Relaxed crystal structures

Sr3TlN (C2/m), relaxed in r2SCAN:
{"group": "C2/m", "cell": {"a": 12.921, "b": 7.483, "c": 6.57, "beta": 100.35}, "sites": [["Sr", "4i", 0.152, 0, 0.3049], ["Sr", "8j", 0.0783, 0.2254, 0.7784], ["Tl", "4i", 0.3399, 0, 0.7605], ["N", "2a", 0, 0, 0], ["N", "2c", 0, 0, 0.5]]}
